Relaxed surfaces of NbAsO4 (P21/c)

Miller indices refer to the conventional cell with roughly a = 12.1 Å, b = 4.8 Å, c = 5.5 Å, beta = 89.8°. A slab's termination, or an adsorbate's site, needn't be the most stable one. Unless it was free, the lattice is the bulk crystal's, which may come from another functional.

A (100) slab (4 As, 4 Nb and 16 O atoms), relaxed in r2SCAN+D3(BJ):
24
Lattice="4.8444 0 0 0 5.4685 0 0 0 25.3243" pbc="T T F"
O 3.423 2.117 7.378
O 3.843 4.851 7.378
As 4.418 0.857 8.209
As 2.849 3.591 8.209
O 3.335 0.683 9.635
O 3.932 3.417 9.635
O 1.394 2.388 10.796
O 1.028 5.123 10.796
Nb 2.464 0.98 11.274
Nb 4.803 3.715 11.274
O 3.931 1.955 12.161
O 3.336 4.69 12.161
O 1.509 0.853 13.164
O 0.913 3.587 13.164
Nb 0.041 1.828 14.05
Nb 2.381 4.562 14.05
O 3.816 0.42 14.528
O 3.451 3.154 14.528
O 0.912 2.126 15.689
O 1.51 4.86 15.689
As 1.996 1.952 17.116
As 0.426 4.686 17.116
O 1.001 0.692 17.946
O 1.421 3.426 17.946
